Relaxed structures: P63mc CdS(10-10) on C2/c Lu2SiO5(10-1)

3 cells of CdS(10-10) on 1 of Lu2SiO5(10-1), with [0001] along [010]; the film is strained by −1.6% and −2.9% in the plane and +2.6% along its normal. The learned potential PET-MAD placed the film on the substrate, for up to three pairs of terminations. DFT then relaxed up to 6 Å on each side of the interface, with the rest of the substrate held and the rest of the film rigid, and the same atoms of each slab alone.

The interface (36 Cd, 32 Lu, 80 O, 36 S and 16 Si atoms), relaxed in r2SCAN+rVV10:
200
Lattice="6.5639 0 0 0 12.253 0 0 0 53.76" pbc="T T F"
O 2.829 3.029 6.562
O 0.461 9.154 6.551
O 1.713 0.48 6.71
O 1.578 6.607 6.711
Lu 1.611 4.588 7.288
Lu 1.675 10.714 7.288
Si 2.514 1.693 7.409
Si 0.772 7.82 7.402
O 6.145 4.114 7.51
O 3.705 10.239 7.512
O 3.861 1.162 8.211
O 5.988 7.288 8.202
Lu 5.844 2.132 8.267
Lu 4.001 8.257 8.267
O 1.479 2.293 8.58
O 1.802 8.423 8.579
O 3.683 6.1 8.941
O 6.165 12.227 8.938
Lu 5.706 5.306 9.264
Lu 4.143 11.431 9.267
O 1.338 5.066 9.45
O 1.948 11.191 9.452
O 5.825 3.161 10.086
O 4.019 9.286 10.087
Si 0.605 11.823 10.149
Si 2.68 5.697 10.151
Lu 1.616 2.904 10.659
Lu 1.667 9.032 10.657
O 3.259 4.393 10.91
O 0.022 10.518 10.907
O 0.929 0.799 11.119
O 2.354 6.926 11.118
O 5.606 5.614 11.548
O 4.241 11.74 11.549
O 3.314 1.993 11.828
O 6.532 8.121 11.829
Lu 4.964 3.484 12.038
Lu 4.882 9.611 12.038
O 0.643 3.15 12.529
O 2.638 9.276 12.529
Si 3.89 0.679 12.582
Si 5.956 6.806 12.582
Lu 0.818 1.051 13.288
Lu 2.464 7.177 13.288
O 5.199 1.282 13.369
O 4.647 7.409 13.369
O 2.813 0.205 13.7
O 0.469 6.331 13.7
O 2.813 5.099 13.927
O 0.469 11.226 13.927
O 5.199 4.022 14.258
Lu 0.818 4.253 14.339
O 4.647 10.148 14.258
Lu 2.464 10.38 14.339
Si 3.89 4.625 15.045
Si 5.956 10.751 15.045
O 0.643 2.154 15.098
O 2.638 8.281 15.098
Lu 4.964 1.82 15.59
Lu 4.882 7.946 15.59
O 3.32 3.302 15.797
O 6.526 9.429 15.797
O 4.265 5.84 16.038
O 5.581 11.967 16.038
O 0.983 4.529 16.521
O 2.299 10.656 16.521
O 3.244 0.941 16.762
O 0.038 7.067 16.762
Lu 1.6 2.423 16.97
Lu 1.682 8.55 16.97
O 5.92 2.089 17.461
Si 0.608 5.745 17.514
O 3.926 8.215 17.461
Si 2.674 11.871 17.514
Lu 4.1 6.117 18.22
Lu 5.746 12.243 18.22
O 1.365 0.222 18.301
O 1.917 6.348 18.301
O 6.095 5.27 18.632
O 3.751 11.397 18.632
O 3.751 4.038 18.859
O 6.095 10.165 18.859
O 1.365 2.961 19.19
O 1.917 9.087 19.19
Lu 5.746 3.192 19.272
Lu 4.1 9.319 19.272
O 5.92 1.093 20.03
Si 2.674 3.564 19.977
O 3.926 7.22 20.03
Si 0.608 9.69 19.977
Lu 1.611 0.785 20.487
Lu 1.696 6.879 20.543
O 3.277 2.232 20.707
O 0.055 8.376 20.745
O 0.983 10.947 20.902
O 2.335 4.75 21.032
O 5.668 3.432 21.441
O 4.294 9.623 21.444
O 6.535 6 21.578
O 3.22 12.107 21.84
Lu 4.99 1.331 21.901
Lu 4.896 7.498 21.884
O 0.702 1.135 22.354
Si 6.031 4.685 22.364
O 2.531 7.142 22.505
Si 3.93 10.787 22.506
O 4.691 5.325 23.078
Lu 1.016 11.227 23.056
O 5.253 11.501 23.183
Lu 2.539 5.071 23.273
O 0.472 4.335 23.612
O 2.896 10.217 23.623
O 0.423 9.298 23.701
O 5.309 1.987 24.003
O 2.84 2.981 23.993
O 4.631 8.01 24.025
Lu 0.889 2.064 24.207
Lu 2.325 8.167 24.333
O 0.724 0.046 24.794
Si 5.901 8.74 24.766
Si 4.11 2.581 24.948
Lu 5.225 5.844 25.134
O 3.055 6.184 25.097
O 0.162 7.427 25.292
Lu 5.346 12.004 25.359
O 4.575 3.894 25.739
O 5.246 9.883 25.74
O 3.772 1.22 25.783
S 0.473 1.398 27.248
S 0.5 5.149 27.197
Cd 2.955 5.197 27.182
S 1.386 9.439 27.195
Cd 3.837 9.387 27.593
Cd 2.913 1.261 27.812
S 4.348 7.125 28.435
Cd 0.409 7.39 28.354
Cd 0.435 11.389 28.479
S 4.39 11.58 28.616
Cd 6.304 3.316 28.679
S 3.811 3.373 28.752
S 0.951 7.335 30.889
Cd 3.498 7.315 30.878
S 0.975 11.418 30.944
S 0.795 3.238 30.974
Cd 3.5 11.414 31
Cd 3.297 3.261 31.164
Cd 0.183 1.199 32.227
Cd 0.183 5.283 32.227
Cd 0.183 9.368 32.227
S 4.216 1.21 32.251
S 4.216 5.295 32.251
S 4.216 9.379 32.251
S 0.937 1.206 34.64
S 0.937 5.291 34.64
S 0.937 9.375 34.64
Cd 3.466 1.203 34.665
Cd 3.466 5.287 34.665
Cd 3.466 9.372 34.665
Cd 0.183 3.241 35.915
S 4.216 3.252 35.94
Cd 0.183 7.326 35.915
S 4.216 7.337 35.94
Cd 0.183 11.41 35.915
S 4.216 11.421 35.94
S 0.937 3.248 38.328
S 0.937 7.333 38.328
S 0.937 11.417 38.328
Cd 3.466 3.245 38.353
Cd 3.466 7.33 38.353
Cd 3.466 11.414 38.353
Cd 0.183 1.199 39.603
S 4.216 1.21 39.628
Cd 0.183 5.283 39.603
S 4.216 5.295 39.628
Cd 0.183 9.368 39.603
S 4.216 9.379 39.628
S 0.937 1.206 42.016
Cd 3.466 1.203 42.041
S 0.937 5.291 42.016
Cd 3.466 5.287 42.041
S 0.937 9.375 42.016
Cd 3.466 9.372 42.041
Cd 0.115 3.247 43.211
Cd 0.115 7.331 43.211
Cd 0.115 11.416 43.211
S 4.158 3.247 43.357
S 4.158 7.331 43.357
S 4.158 11.416 43.357
S 0.884 3.248 45.632
S 0.884 7.332 45.632
S 0.884 11.417 45.632
Cd 3.438 3.248 45.85
Cd 3.438 7.332 45.85
Cd 3.438 11.416 45.85
Cd 6.265 1.205 46.363
Cd 6.265 5.29 46.363
Cd 6.265 9.374 46.363
S 4.011 1.206 47.182
S 4.011 5.29 47.182
S 4.011 9.375 47.182

The strained slab of P63mc CdS(10-10) alone (36 Cd and 36 S atoms), relaxed in r2SCAN+rVV10:
72
Lattice="6.5639 0 0 0 12.253 0 0 0 33.6" pbc="T T F"
S 0.732 1.189 6.755
S 0.734 5.274 6.755
S 0.731 9.358 6.754
Cd 2.985 1.189 7.571
Cd 2.986 5.276 7.573
Cd 2.984 9.356 7.572
Cd 0.16 3.231 8.082
Cd 0.16 7.316 8.082
Cd 0.159 11.399 8.082
S 4.171 3.233 8.305
S 4.172 7.319 8.306
S 4.169 11.4 8.305
S 0.882 3.227 10.574
S 0.882 7.311 10.575
S 0.882 11.395 10.574
Cd 3.401 3.233 10.722
Cd 3.401 7.318 10.723
Cd 3.401 11.402 10.722
Cd 0.191 1.181 11.892
S 4.224 1.193 11.916
Cd 0.191 5.266 11.892
S 4.224 5.277 11.916
Cd 0.191 9.35 11.892
S 4.224 9.361 11.916
S 0.945 1.189 14.304
Cd 3.474 1.185 14.329
S 0.945 5.273 14.304
Cd 3.474 5.27 14.329
S 0.945 9.357 14.304
Cd 3.474 9.354 14.329
Cd 0.191 3.224 15.58
S 4.224 3.235 15.604
Cd 0.191 7.308 15.58
S 4.224 7.319 15.604
Cd 0.191 11.392 15.58
S 4.224 11.403 15.604
S 0.945 3.231 17.992
Cd 3.474 3.228 18.017
S 0.945 7.315 17.992
Cd 3.474 7.312 18.017
S 0.945 11.4 17.992
Cd 3.474 11.396 18.017
Cd 0.191 1.181 19.268
S 4.224 1.193 19.292
Cd 0.191 5.266 19.268
S 4.224 5.277 19.292
Cd 0.191 9.35 19.268
S 4.224 9.361 19.292
S 0.945 1.189 21.68
Cd 3.474 1.185 21.706
S 0.945 5.273 21.68
Cd 3.474 5.27 21.706
S 0.945 9.357 21.68
Cd 3.474 9.354 21.706
Cd 0.123 3.229 22.876
Cd 0.123 7.314 22.876
Cd 0.123 11.398 22.876
S 4.166 3.229 23.022
S 4.166 7.314 23.022
S 4.166 11.398 23.022
S 0.893 3.23 25.297
S 0.893 7.315 25.297
S 0.893 11.399 25.297
Cd 3.446 3.23 25.515
Cd 3.446 7.314 25.515
Cd 3.446 11.399 25.515
Cd 6.273 1.188 26.027
Cd 6.273 5.272 26.027
Cd 6.273 9.356 26.027
S 4.019 1.188 26.846
S 4.019 5.273 26.846
S 4.019 9.357 26.846
